Relaxed surfaces of PtY2Te2 (R-3m)

Miller indices refer to the conventional cell with roughly a = 4.2 Å, c = 30.4 Å. A slab's termination, or an adsorbate's site, needn't be the most stable one. Unless it was free, the lattice is the bulk crystal's, which may come from another functional.

A (0001) slab (2 Pt, 4 Te and 4 Y atoms), relaxed in r2SCAN:
10
Lattice="4.3351 0 0 -2.1676 3.7543 0 0 0 31.6692" pbc="T T F"
Te 0 0 7.653
Y 2.168 1.251 9.266
Pt 0 2.503 10.877
Y 0 0 12.478
Te 2.168 1.251 14.1
Te 0 2.503 17.569
Y 0 0 19.192
Pt 2.168 1.251 20.792
Y 0 2.503 22.403
Te 0 0 24.016
